Relaxed crystal structures

Sm2Ge2O7 (C2/m), relaxed in r2SCAN:
{"group": "C2/m", "cell": {"a": 7.18, "b": 9.314, "c": 4.974, "beta": 101.68}, "sites": [["Sm", "4g", 0, 0.3035, 0], ["Ge", "4i", 0.2261, 0, 0.4138], ["O", "2c", 0, 0, 0.5], ["O", "4i", 0.3916, 0, 0.7225], ["O", "8j", 0.2409, 0.1546, 0.219]]}

Ce2Si2O7 (P21/c), relaxed in r2SCAN:
{"group": "P2_1/c", "cell": {"a": 5.443, "b": 8.712, "c": 14.14, "beta": 112.26}, "sites": [["Ce", "4e", 0.014, 0.1937, 0.267], ["Ce", "4e", 0.3319, 0.107, 0.5895], ["Si", "4e", 0.2524, 0.7474, 0.0255], ["Si", "4e", 0.4487, 0.5044, 0.6796], ["O", "4e", 0.0842, 0.6453, 0.0789], ["O", "4e", 0.0678, 0.7427, 0.9055], ["O", "4e", 0.2663, 0.0857, 0.7591], ["O", "4e", 0.2697, 0.5263, 0.7491], ["O", "4e", 0.2967, 0.5772, 0.5668], ["O", "4e", 0.468, 0.1562, 0.4472], ["O", "4e", 0.4761, 0.6731, 0.3271]]}
